Relaxed structures from a DFT study of the Σ9 (552)/(-1-12)[1-10] asymmetric tilt grain boundary in CsCl-type RhAl

They can include metastable forms and reference structures, such as a clean host or a free molecule. Learned potentials proposed many of the starting structures, and made any amorphous part.

One form of the boundary (63 Al and 63 Rh atoms), relaxed in r2SCAN:
126
Lattice="4.2123 0 0 0 15.477 0.006 2.1061 2.4108 26.4546" pbc="T T T"
Al 2.106 0 0
Al 4.212 6.315 0.426
Rh 4.212 14.048 0.385
Al 2.106 12.618 0.791
Rh 2.106 4.882 0.861
Rh 4.212 11.181 1.138
Al 4.212 3.443 1.243
Rh 2.106 2.012 1.642
Al 2.106 9.746 1.591
Rh 4.212 8.309 1.989
Al 4.212 0.561 2.057
Rh 2.106 14.619 2.42
Al 2.106 6.894 2.489
Al 4.212 13.181 2.816
Rh 4.212 5.464 2.863
Rh 2.106 11.759 3.17
Al 2.106 4.021 3.342
Al 4.212 10.364 3.515
Rh 4.212 2.607 3.624
Rh 2.106 8.891 3.981
Al 2.106 1.138 4.113
Rh 4.212 15.137 4.44
Al 4.212 7.447 4.506
Rh 2.106 6.047 4.947
Al 2.106 13.704 4.967
Rh 4.212 12.309 5.169
Al 4.212 4.666 5.279
Rh 2.106 3.209 5.789
Rh 4.212 9.553 5.787
Al 4.212 1.687 5.85
Al 2.106 11.061 6.046
Al 2.106 8.103 6.44
Rh 2.106 15.653 6.48
Rh 4.212 6.618 7.113
Al 4.212 14.128 7.212
Al 4.212 3.731 7.741
Rh 4.212 11.566 7.813
Al 4.212 9.03 8.033
Rh 4.212 1.203 8.088
Al 2.106 5.544 8.685
Al 2.106 10.765 8.944
Rh 2.106 13.35 8.915
Rh 2.106 3.001 8.971
Rh 2.106 8.054 8.998
Al 2.106 15.839 9.016
Rh 4.212 4.736 10.082
Al 4.212 7.217 10.147
Al 4.212 12.467 10.129
Al 4.212 2.161 10.282
Rh 4.212 9.849 10.274
Rh 4.212 14.968 10.281
Al 2.106 3.828 11.337
Rh 2.106 1.243 11.437
Rh 2.106 6.369 11.372
Al 2.106 8.954 11.408
Rh 2.106 11.548 11.417
Al 2.106 14.102 11.358
Rh 4.212 2.961 12.639
Al 4.212 5.507 12.58
Rh 4.212 8.092 12.617
Rh 4.212 13.235 12.647
Al 4.212 15.822 12.622
Al 4.212 10.702 12.664
Al 2.106 2.076 13.832
Rh 2.106 4.663 13.806
Al 2.106 7.196 13.79
Rh 2.106 9.806 13.837
Rh 2.106 14.937 13.815
Al 2.106 12.391 13.874
Rh 4.212 6.35 15.037
Al 4.212 8.944 15.046
Rh 4.212 16.655 15.016
Al 4.212 3.796 15.096
Rh 4.212 11.529 15.082
Al 4.212 14.07 15.116
Rh 2.106 2.93 16.173
Rh 2.106 8.049 16.18
Al 2.106 15.737 16.171
Al 2.106 5.431 16.324
Al 2.106 10.681 16.306
Rh 2.106 13.163 16.372
Al 4.212 2.059 17.438
Rh 4.212 4.548 17.539
Al 4.212 7.133 17.51
Rh 4.212 9.844 17.456
Rh 4.212 14.897 17.483
Al 4.212 12.354 17.768
Al 2.106 8.869 18.421
Rh 2.106 16.695 18.366
Rh 2.106 6.332 18.641
Al 2.106 14.167 18.713
Al 2.106 3.77 19.241
Rh 2.106 11.28 19.34
Rh 4.212 2.245 19.974
Al 4.212 9.795 20.013
Al 4.212 6.837 20.408
Al 2.106 16.212 20.603
Rh 2.106 8.345 20.667
Rh 4.212 14.689 20.665
Al 2.106 13.232 21.175
Rh 2.106 5.589 21.284
Al 4.212 4.194 21.486
Rh 4.212 11.851 21.507
Al 2.106 10.451 21.948
Rh 2.106 2.761 22.013
Al 4.212 16.76 22.341
Rh 4.212 9.007 22.473
Rh 2.106 15.291 22.829
Al 2.106 7.534 22.939
Al 4.212 13.877 23.112
Rh 4.212 6.139 23.284
Al 2.106 4.717 23.638
Rh 2.106 12.434 23.59
Rh 4.212 3.279 24.034
Al 4.212 11.004 23.965
Al 2.106 17.337 24.397
Rh 2.106 9.589 24.464
Rh 4.212 15.886 24.812
Al 4.212 8.152 24.862
Al 2.106 14.455 25.211
Rh 2.106 6.717 25.315
Rh 4.212 13.016 25.593
Al 4.212 5.28 25.663
Al 2.106 11.583 26.028
Rh 2.106 3.85 26.069
Rh 4.212 10.149 26.455

One form of the boundary (130 Al and 130 Rh atoms), relaxed in r2SCAN:
260
Lattice="8.4246 0 -0.0002 0 15.477 0.0015 0.0013 5.8559 27.2997" pbc="T T T"
Al 3.159 3.141 0.207
Al 7.372 3.141 0.223
Rh 3.16 10.899 0.194
Rh 7.371 10.903 0.194
Rh 1.047 1.711 0.618
Rh 5.272 1.714 0.62
Al 1.054 9.464 0.603
Al 5.265 9.462 0.61
Al 3.158 0.296 1.012
Al 7.373 0.305 1.021
Rh 3.159 8.022 0.998
Rh 7.372 8.028 0.997
Al 1.051 6.582 1.429
Al 5.267 6.583 1.428
Rh 1.055 14.35 1.425
Rh 5.264 14.351 1.422
Rh 3.159 5.142 1.806
Rh 7.371 5.142 1.812
Al 3.158 12.921 1.786
Al 7.373 12.93 1.787
Rh 1.054 11.48 2.201
Rh 5.264 11.48 2.205
Al 1.05 3.722 2.256
Al 5.269 3.724 2.257
Rh 3.159 2.29 2.62
Al 3.159 10.021 2.625
Al 7.372 10.027 2.619
Rh 7.371 2.303 2.664
Rh 1.057 8.594 3.009
Rh 5.262 8.594 3.01
Al 1.048 0.885 3.107
Al 5.27 0.886 3.108
Al 3.159 7.142 3.416
Al 7.372 7.153 3.4
Rh 3.16 14.936 3.441
Rh 7.371 14.942 3.437
Rh 1.047 5.717 3.815
Rh 5.271 5.718 3.815
Al 1.052 13.489 3.891
Al 5.266 13.49 3.892
Rh 3.159 12.081 4.16
Rh 7.372 12.091 4.154
Al 3.159 4.288 4.276
Al 7.371 4.293 4.395
Rh 1.032 2.881 4.682
Rh 5.286 2.882 4.683
Al 1.052 10.61 4.651
Al 5.266 10.609 4.653
Rh 3.159 9.122 4.997
Rh 7.372 9.154 4.973
Al 3.159 1.448 5.14
Al 7.371 1.517 5.255
Al 1.063 7.696 5.549
Rh 1.041 15.492 5.518
Rh 5.277 15.493 5.518
Al 5.255 7.696 5.551
Rh 7.371 6.378 5.746
Rh 3.159 6.294 5.761
Al 3.159 14.129 5.826
Al 7.371 14.124 5.818
Rh 1.05 12.667 6.325
Rh 5.269 12.667 6.324
Al 3.159 11.163 6.367
Al 7.372 11.163 6.361
Al 0.989 4.992 6.507
Al 5.33 4.991 6.508
Rh 3.159 3.498 6.62
Al 1.197 1.966 7.03
Al 5.122 1.966 7.03
Rh 1.052 9.66 6.997
Rh 5.266 9.66 6.997
Rh 7.371 16.027 7.734
Al 3.159 8.136 7.766
Al 7.372 8.128 7.776
Rh 3.16 15.907 7.788
Al 3.16 13.189 8.242
Al 7.371 13.165 8.24
Al 7.371 3.06 8.264
Rh 7.372 5.477 8.256
Rh 3.159 5.633 8.311
Rh 3.159 10.663 8.585
Rh 7.372 10.661 8.581
Al 1.043 15.008 9.152
Al 5.276 15.009 9.16
Al 1.104 4.659 9.315
Al 5.214 4.66 9.315
Rh 1.02 2.076 9.418
Rh 5.298 2.076 9.419
Rh 1.037 7.309 9.355
Rh 5.282 7.311 9.353
Al 1.053 9.799 9.497
Al 5.266 9.8 9.498
Rh 1.055 12.439 9.453
Rh 5.264 12.44 9.452
Rh 3.159 14.209 10.538
Rh 7.372 14.202 10.532
Al 3.16 16.727 10.464
Al 7.371 16.7 10.519
Rh 3.159 3.803 10.626
Al 3.16 6.409 10.605
Al 7.371 6.406 10.556
Rh 7.372 3.81 10.658
Rh 3.159 8.919 10.723
Rh 7.372 8.921 10.721
Al 3.16 11.625 10.751
Al 7.371 11.618 10.75
Al 1.063 2.945 11.82
Al 5.256 2.947 11.821
Rh 1.044 5.51 11.823
Rh 5.275 5.512 11.82
Al 1.051 8.055 11.789
Al 5.268 8.055 11.789
Al 1.054 13.308 11.786
Al 5.265 13.309 11.782
Rh 1.059 15.851 11.792
Rh 5.26 15.853 11.8
Rh 1.053 10.691 11.89
Rh 5.266 10.691 11.891
Al 3.159 4.643 13.025
Al 3.16 9.787 13.046
Al 7.372 9.787 13.047
Al 3.16 15.001 13.014
Al 7.371 15.002 13.011
Rh 3.163 17.546 13.036
Rh 7.369 17.555 13.035
Al 7.372 4.655 13.068
Rh 3.159 7.19 13.075
Rh 7.373 7.193 13.073
Rh 3.161 12.441 13.065
Rh 7.371 12.441 13.066
Rh 1.054 8.895 14.233
Rh 5.265 8.894 14.234
Rh 1.053 14.143 14.226
Rh 5.266 14.146 14.224
Al 1.053 16.68 14.231
Rh 1.057 3.781 14.265
Rh 5.263 3.79 14.263
Al 1.054 6.334 14.288
Al 5.265 6.334 14.286
Al 1.054 11.549 14.252
Al 5.266 11.549 14.253
Al 5.266 16.693 14.275
Rh 3.16 10.645 15.409
Rh 7.372 10.645 15.409
Rh 3.165 5.482 15.499
Rh 7.366 5.485 15.507
Al 3.16 8.026 15.517
Al 7.372 8.027 15.513
Al 3.157 13.28 15.51
Al 7.374 13.28 15.51
Rh 3.15 15.824 15.479
Rh 7.381 15.825 15.477
Al 3.169 18.389 15.478
Al 7.363 18.39 15.48
Al 1.054 9.718 16.549
Al 5.265 9.711 16.549
Rh 1.053 12.414 16.578
Rh 5.266 12.416 16.577
Rh 1.053 17.525 16.641
Al 1.054 14.929 16.743
Al 5.265 14.927 16.694
Rh 5.266 17.533 16.673
Al 1.055 4.636 16.78
Al 5.265 4.608 16.835
Rh 1.053 7.134 16.767
Rh 5.266 7.127 16.761
Rh 3.161 8.895 17.847
Rh 7.37 8.896 17.847
Al 3.16 11.536 17.801
Al 7.372 11.537 17.802
Rh 3.144 14.025 17.946
Rh 7.389 14.026 17.944
Rh 3.127 19.259 17.88
Rh 7.405 19.259 17.882
Al 3.211 16.675 17.984
Al 7.321 16.676 17.984
Al 3.15 6.326 18.139
Al 7.382 6.327 18.147
Rh 1.053 10.674 18.718
Rh 5.266 10.672 18.714
Rh 5.266 15.702 18.988
Rh 1.053 15.858 19.043
Al 1.054 18.276 19.035
Al 5.265 8.146 19.057
Al 1.054 8.17 19.059
Rh 5.266 5.429 19.511
Al 1.053 13.208 19.523
Al 5.266 13.199 19.533
Rh 1.054 5.309 19.565
Rh 3.159 11.675 20.302
Rh 7.373 11.675 20.303
Al 3.304 19.369 20.269
Al 7.229 19.37 20.269
Rh 5.267 17.837 20.679
Al 3.095 16.344 20.791
Al 7.436 16.344 20.792
Al 1.054 10.173 20.938
Al 5.266 10.172 20.932
Rh 3.157 8.668 20.975
Rh 7.376 8.668 20.974
Al 1.054 7.212 21.481
Al 5.266 7.207 21.473
Rh 5.266 15.042 21.538
Rh 1.054 14.958 21.553
Al 3.17 13.639 21.748
Al 7.362 13.639 21.75
Rh 3.148 5.843 21.781
Rh 7.384 5.843 21.781
Al 1.054 19.818 22.044
Al 5.266 19.888 22.16
Rh 1.054 12.181 22.326
Rh 5.266 12.214 22.302
Al 3.159 10.726 22.646
Al 7.373 10.726 22.648
Rh 3.14 18.453 22.616
Rh 7.393 18.455 22.617
Al 1.054 17.042 22.904
Al 5.266 17.047 23.023
Rh 1.054 9.244 23.145
Rh 5.266 9.254 23.14
Al 3.159 7.845 23.408
Al 7.373 7.846 23.408
Rh 3.154 15.618 23.484
Rh 7.378 15.619 23.484
Rh 1.055 6.394 23.862
Rh 5.266 6.4 23.858
Al 1.054 14.182 23.899
Al 5.266 14.193 23.884
Al 3.155 20.449 24.191
Al 7.377 20.451 24.193
Rh 3.163 12.742 24.289
Rh 7.369 12.742 24.291
Rh 1.054 19.033 24.635
Al 1.053 11.308 24.68
Al 5.267 11.314 24.674
Rh 5.266 19.046 24.679
Al 3.157 17.612 25.043
Al 7.376 17.614 25.043
Rh 3.161 9.855 25.094
Rh 7.371 9.856 25.098
Al 1.052 8.406 25.512
Al 5.268 8.414 25.513
Rh 1.054 16.194 25.487
Rh 5.266 16.194 25.493
Rh 3.162 6.985 25.877
Rh 7.37 6.986 25.874
Al 3.158 14.752 25.871
Al 7.374 14.754 25.87
Rh 1.053 13.308 26.302
Rh 5.267 13.313 26.301
Al 1.053 21.031 26.278
Al 5.268 21.039 26.287
Al 3.161 11.874 26.689
Al 7.372 11.872 26.696
Rh 3.154 19.622 26.679
Rh 7.379 19.625 26.681
Rh 1.055 10.432 27.105
Rh 5.265 10.436 27.105
Al 1.053 18.194 27.077
Al 5.267 18.195 27.092

One form of the boundary (63 Al and 63 Rh atoms), relaxed in r2SCAN:
126
Lattice="4.2123 0 -0.0052 0 15.477 0.0037 1.6761 3.6477 26.5191" pbc="T T T"
Rh 3.159 3.16 0.183
Al 3.161 10.898 0.186
Al 1.052 1.723 0.604
Rh 1.057 9.463 0.613
Rh 3.158 0.282 0.996
Al 3.161 8.025 1.015
Rh 1.053 6.599 1.413
Al 1.053 14.342 1.414
Al 3.16 5.158 1.841
Rh 3.16 12.899 1.823
Rh 1.053 3.735 2.217
Al 1.054 11.479 2.267
Al 3.158 2.311 2.586
Rh 3.163 10.052 2.603
Rh 1.049 0.862 2.974
Al 1.061 8.588 3.08
Rh 3.17 7.174 3.431
Al 3.16 14.901 3.473
Rh 1.057 13.497 3.819
Al 1.061 5.759 3.873
Rh 3.159 4.285 4.228
Al 3.154 12.071 4.34
Rh 1.045 10.614 4.655
Al 1.05 2.823 4.75
Rh 3.166 1.446 4.882
Al 3.186 9.248 4.95
Rh 1.117 7.755 5.515
Al 1.046 15.589 5.639
Al 3.19 6.26 5.925
Rh 3.174 14.096 5.876
Al 1.027 12.616 6.138
Rh 1.055 4.835 6.175
Al 3.074 3.434 6.916
Rh 3.047 11.178 6.862
Al 2.86 8.603 7.353
Rh 2.924 16.439 7.408
Al 0.858 10.449 8.239
Rh 0.858 2.8 8.426
Rh 0.792 13.046 8.442
Al 0.819 15.591 8.405
Al 0.806 5.33 8.485
Rh 0.768 7.847 8.489
Al 2.915 12.183 9.446
Al 2.951 1.89 9.631
Al 2.902 6.986 9.617
Rh 2.918 9.632 9.594
Rh 2.935 4.454 9.669
Rh 2.922 14.738 9.68
Al 0.824 3.563 10.819
Al 0.818 8.74 10.812
Rh 0.819 11.296 10.808
Al 0.821 13.879 10.827
Rh 0.828 16.476 10.847
Rh 0.817 6.149 10.882
Al 2.926 10.443 12.016
Rh 2.928 12.988 12.042
Al 2.931 15.583 12.022
Rh 2.929 2.693 12.073
Al 2.925 5.274 12.061
Rh 2.926 7.875 12.054
Al 5.035 12.132 13.233
Rh 5.035 14.719 13.249
Al 5.034 1.827 13.255
Rh 5.033 4.412 13.266
Al 5.033 6.999 13.282
Rh 5.034 9.566 13.255
Rh 2.927 16.438 14.447
Al 2.924 3.548 14.498
Rh 2.928 6.143 14.478
Al 2.929 8.688 14.504
Rh 2.929 11.257 14.466
Al 2.931 13.857 14.459
Rh 5.038 12.982 15.638
Rh 5.028 2.655 15.673
Al 5.035 5.252 15.693
Rh 5.037 7.836 15.713
Al 5.037 10.391 15.708
Al 5.031 15.568 15.701
Rh 2.933 4.394 16.84
Rh 2.937 9.499 16.926
Al 2.954 12.145 16.903
Rh 2.921 14.677 16.851
Al 2.904 17.241 16.889
Al 2.94 6.948 17.074
Rh 5.088 11.284 18.032
Al 5.05 13.801 18.035
Al 5.037 3.54 18.116
Rh 5.064 6.085 18.079
Rh 4.997 16.331 18.094
Al 4.998 8.682 18.281
Rh 2.932 2.692 19.112
Al 2.996 10.529 19.167
Al 2.781 15.697 19.605
Rh 2.808 7.953 19.658
Rh 4.801 14.296 20.346
Al 4.829 6.515 20.383
Rh 2.681 5.035 20.644
Al 2.666 12.871 20.595
Al 4.809 3.542 20.881
Rh 4.739 11.376 21.005
Al 2.67 9.883 21.57
Rh 2.689 17.685 21.638
Al 4.806 16.308 21.77
Rh 4.81 8.517 21.865
Al 2.701 7.06 22.181
Rh 2.697 14.846 22.292
Al 4.795 13.372 22.648
Rh 4.799 5.634 22.702
Al 2.696 4.23 23.048
Rh 2.686 11.957 23.089
Al 4.795 10.543 23.441
Rh 4.807 18.269 23.546
Rh 2.693 9.079 23.917
Al 2.698 16.82 23.934
Al 4.802 7.652 24.253
Rh 4.803 15.396 24.303
Rh 2.696 6.232 24.697
Al 2.696 13.973 24.679
Al 4.803 4.789 25.107
Rh 4.803 12.532 25.107
Al 2.695 11.106 25.505
Rh 2.698 18.849 25.524
Rh 4.799 9.668 25.907
Al 4.803 17.408 25.916
Al 2.695 8.233 26.334
Rh 2.697 15.971 26.337

One form of the boundary (67 Al and 67 Rh atoms), relaxed in r2SCAN:
134
Lattice="4.2123 0 -0.0011 0 15.477 0.0074 1.6658 -5.5985 28.1416" pbc="T T T"
Al 3.157 3.145 0.193
Rh 3.163 10.895 0.239
Rh 1.05 1.713 0.568
Al 1.056 9.459 0.616
Al 3.159 0.296 1.006
Rh 3.161 8.03 1.013
Al 1.053 6.585 1.427
Rh 1.055 14.339 1.43
Rh 3.157 5.165 1.795
Al 3.16 12.915 1.875
Al 1.05 3.737 2.172
Rh 1.056 11.486 2.22
Rh 3.155 2.292 2.556
Al 3.167 10.018 2.689
Rh 1.064 8.601 3.034
Al 1.054 0.856 3.062
Rh 3.163 -0.545 3.423
Al 3.167 7.184 3.465
Rh 1.052 5.71 3.813
Al 1.048 13.503 3.942
Al 3.156 4.251 4.32
Rh 3.151 12.045 4.274
Rh 1.06 2.872 4.477
Al 1.078 10.676 4.555
Rh 3.222 9.179 5.123
Al 3.153 1.551 5.221
Rh 1.068 0.053 5.478
Al 1.082 7.675 5.516
Al 3.135 14.056 5.74
Rh 3.161 6.249 5.763
Al 0.973 4.844 6.495
Rh 0.942 12.61 6.474
Rh 0.826 2.377 7.009
Al 0.767 10.019 6.953
Al 2.971 11.855 7.822
Al 2.934 1.511 7.99
Rh 2.97 4.204 8.021
Rh 2.907 -1.03 8.051
Al 2.919 6.736 8.073
Rh 2.885 9.259 8.092
Al 0.816 13.589 9.048
Al 0.852 3.293 9.231
Al 0.804 8.39 9.203
Rh 0.82 11.041 9.198
Rh 0.824 0.664 9.277
Rh 0.835 5.855 9.265
Al 2.935 -0.19 10.428
Rh 2.941 2.401 10.448
Al 2.938 4.964 10.41
Al 2.932 10.151 10.406
Rh 2.932 12.703 10.412
Rh 2.931 7.552 10.475
Rh 0.83 -1.078 11.648
Al 0.833 1.508 11.621
Al 0.827 6.673 11.639
Rh 0.827 9.281 11.648
Al 0.826 11.857 11.615
Rh 0.831 4.085 11.684
Al 2.935 -1.932 12.839
Rh 2.937 0.649 12.864
Al 2.937 3.226 12.856
Rh 2.935 5.817 12.869
Al 2.934 8.405 12.858
Rh 2.933 10.978 12.858
Rh 5.042 -2.793 14.071
Al 5.044 -0.228 14.062
Rh 5.043 2.35 14.083
Al 5.042 4.946 14.071
Rh 5.04 7.542 14.061
Al 5.039 10.12 14.082
Rh 2.938 -1.086 15.286
Al 2.937 1.487 15.286
Rh 2.936 4.075 15.276
Al 2.934 6.666 15.289
Rh 2.933 9.243 15.28
Al 2.935 11.824 15.306
Al 5.045 -1.965 16.53
Rh 5.044 0.611 16.497
Al 5.044 3.219 16.505
Rh 5.04 5.807 16.461
Al 5.038 8.384 16.523
Rh 5.041 10.97 16.497
Rh 2.939 -2.811 17.733
Al 2.939 -0.26 17.739
Rh 2.94 2.34 17.669
Al 2.933 4.928 17.735
Rh 2.929 7.491 17.697
Al 2.936 10.082 17.717
Rh 5.051 -1.149 18.946
Al 5.066 1.502 18.941
Rh 5.035 4.037 18.88
Al 5.019 6.598 18.914
Rh 5.047 9.228 18.867
Al 5.055 -3.697 19.097
Rh 2.986 0.633 20.053
Al 2.952 3.156 20.071
Rh 2.901 5.688 20.123
Rh 2.964 10.922 20.094
Al 2.937 8.381 20.154
Al 2.9 -1.963 20.323
Rh 5.045 7.515 21.135
Al 5.104 -0.127 21.192
Al 4.898 5.048 21.649
Rh 4.929 -2.718 21.67
Al 2.736 -4.164 22.404
Rh 2.71 3.643 22.381
Al 4.788 2.217 22.628
Rh 4.803 9.839 22.667
Al 2.718 8.341 22.924
Rh 2.649 0.713 23.022
Al 4.793 -0.784 23.59
Rh 4.811 7.02 23.668
Al 2.715 5.641 23.824
Rh 2.72 -2.153 23.871
Al 4.823 -3.611 24.203
Rh 4.819 4.182 24.332
Al 2.704 2.707 24.68
Rh 2.708 10.437 24.722
Rh 4.807 1.291 25.111
Al 4.817 9.035 25.083
Al 2.704 -0.126 25.455
Rh 2.716 7.6 25.588
Rh 4.814 -1.595 25.925
Al 4.82 6.155 25.973
Al 2.71 -3.023 26.27
Rh 2.713 4.727 26.35
Rh 4.816 -4.447 26.715
Al 4.818 3.307 26.718
Rh 2.71 1.862 27.132
Al 2.712 9.596 27.138
Al 4.815 0.433 27.529
Rh 4.821 8.179 27.577
Rh 2.708 -1.003 27.906
Al 2.714 6.747 27.952

One form of the boundary (65 Al and 65 Rh atoms), relaxed in r2SCAN:
130
Lattice="4.2123 0 0 0 15.477 0.0019 2.1061 3.4517 27.3821" pbc="T T T"
Al 2.106 0 0
Rh 2.106 7.738 0
Al 4.212 6.315 0.358
Rh 4.212 14.056 0.476
Rh 2.106 4.882 0.672
Al 2.106 12.616 0.919
Al 4.212 3.442 1.11
Rh 4.212 11.186 1.3
Rh 2.106 1.992 1.515
Al 2.106 9.75 1.745
Al 4.212 0.562 2.046
Rh 4.212 8.327 2.043
Al 2.106 6.921 2.404
Rh 2.106 14.624 2.502
Rh 4.212 5.459 2.713
Al 2.106 4.068 3.002
Al 4.212 13.186 2.957
Rh 2.106 11.774 3.329
Rh 4.212 2.569 3.475
Al 4.212 10.348 3.73
Al 2.106 1.106 4.04
Rh 2.106 8.876 4.121
Al 4.212 7.434 4.546
Rh 4.212 15.175 4.59
Rh 2.106 6.009 4.679
Al 2.106 13.734 5.119
Rh 2.106 3.248 5.24
Rh 4.212 12.329 5.341
Al 4.212 4.765 5.484
Al 4.212 1.855 5.89
Rh 4.212 9.47 6.037
Al 2.106 10.987 6.151
Al 2.106 7.863 6.694
Rh 2.106 15.866 6.663
Rh 2.106 5.24 7.244
Al 4.212 14.401 7.336
Al 2.106 2.745 7.467
Rh 4.212 11.929 8.058
Rh 4.212 7.015 8.243
Al 4.212 4.4 8.332
Rh 4.212 1.729 8.37
Al 4.212 9.465 8.372
Rh 2.106 13.826 9.2
Al 2.106 11.241 9.254
Al 2.106 16.28 9.405
Al 2.106 6.127 9.509
Rh 2.106 8.645 9.512
Rh 2.106 3.514 9.67
Al 4.212 12.955 10.39
Rh 4.212 15.492 10.644
Al 4.212 7.767 10.675
Rh 4.212 10.367 10.653
Al 4.212 2.604 10.752
Rh 4.212 5.218 10.76
Al 2.106 14.598 11.716
Rh 2.106 12.064 11.752
Rh 2.106 1.739 11.911
Al 2.106 9.486 11.855
Al 2.106 4.361 12.016
Rh 2.106 6.901 11.962
Al 4.212 11.2 13.023
Rh 4.212 13.741 12.967
Al 4.212 16.327 13.041
Rh 4.212 8.616 13.112
Rh 4.212 3.473 13.163
Al 4.212 6.048 13.191
Al 2.106 12.884 14.191
Rh 2.106 15.459 14.219
Al 2.106 2.604 14.341
Rh 2.106 10.316 14.27
Rh 2.106 5.191 14.415
Al 2.106 7.732 14.359
Rh 4.212 12.031 15.42
Al 4.212 14.571 15.366
Al 4.212 9.446 15.527
Rh 4.212 17.193 15.471
Rh 4.212 6.868 15.629
Al 4.212 4.334 15.666
Rh 2.106 13.714 16.622
Al 2.106 16.328 16.629
Rh 2.106 3.44 16.738
Rh 2.106 8.565 16.729
Al 2.106 11.165 16.706
Al 2.106 5.977 16.992
Rh 4.212 15.418 17.712
Rh 4.212 10.287 17.87
Al 4.212 12.805 17.873
Al 4.212 2.652 17.977
Al 4.212 7.691 18.127
Rh 4.212 5.106 18.181
Al 2.106 9.467 19.01
Al 2.106 14.532 19.049
Rh 2.106 17.203 19.012
Rh 2.106 11.917 19.139
Rh 2.106 7.003 19.324
Al 4.212 16.187 19.915
Al 2.106 4.531 20.045
Rh 4.212 13.692 20.138
Rh 4.212 3.066 20.718
Al 4.212 11.068 20.687
Al 4.212 7.945 21.231
Rh 2.106 9.462 21.345
Al 2.106 17.077 21.492
Al 2.106 14.167 21.898
Rh 2.106 6.603 22.041
Rh 4.212 15.684 22.142
Al 4.212 5.198 22.263
Rh 4.212 12.923 22.702
Rh 2.106 3.757 22.792
Al 2.106 11.498 22.835
Rh 4.212 10.056 23.261
Al 4.212 17.826 23.342
Al 2.106 8.584 23.652
Rh 2.106 16.363 23.907
Rh 4.212 7.158 24.053
Al 2.106 5.746 24.425
Al 4.212 14.864 24.38
Rh 2.106 13.472 24.669
Rh 4.212 4.308 24.879
Al 4.212 12.011 24.978
Rh 2.106 10.605 25.339
Al 2.106 18.37 25.335
Al 4.212 9.182 25.637
Rh 4.212 16.94 25.866
Rh 2.106 7.745 26.082
Al 2.106 15.489 26.271
Al 4.212 6.316 26.462
Rh 4.212 14.05 26.71
Rh 2.106 4.876 26.905
Al 2.106 12.617 27.024
